Relaxed surfaces of Na3AlO3 (C2/m)

Miller indices refer to the conventional cell with roughly a = 6.5 Å, b = 9.6 Å, c = 5.9 Å, beta = 103.5°. A slab's termination, or an adsorbate's site, needn't be the most stable one. Unless it was free, the lattice is the bulk crystal's, which may come from another functional.

A (11-1) slab (6 Al, 18 Na and 18 O atoms), relaxed in r2SCAN:
42
Lattice="5.9382 0 0 2.8436 7.3102 0 0 0 25.6289" pbc="T T F"
Na 1.457 3.744 7.295
O 5.402 0.454 7.564
Na 5.252 6.669 7.65
Na 4.118 2.608 7.679
O 3.397 4.853 7.773
O 2.12 1.729 8.287
Al 2.449 6.18 8.407
Al 0.53 1.214 8.789
O 6.826 5.621 8.961
O 5.596 2.526 9.525
O 3.447 6.964 9.717
Na 3.749 0.908 9.797
Na 1.737 3.597 9.806
Na 4.836 4.718 9.808
Na 7.324 5.977 11.569
O 2.78 3.659 11.704
Na 4.263 7.128 11.715
Na 5.559 2.49 11.799
O 3.646 0.775 12.085
O 5.388 4.951 12.317
Al 2.805 2.159 12.718
Al 3.819 4.504 12.911
O 1.236 1.712 13.312
O 2.978 5.888 13.544
Na 7.003 4.173 13.83
O 3.844 3.004 13.925
Na 5.204 6.845 13.914
Na 5.238 0.686 14.06
Na 1.788 1.945 15.821
Na 4.887 3.066 15.822
Na 2.874 5.755 15.832
O 6.02 7.01 15.911
O 6.966 4.137 16.104
O 5.736 1.042 16.668
Al 6.094 5.449 16.84
Al 4.175 0.483 17.222
O 4.504 4.934 17.342
O 3.227 1.81 17.856
Na 2.506 4.055 17.95
Na 4.215 7.304 17.979
O 7.16 6.209 18.065
Na 5.167 2.919 18.334
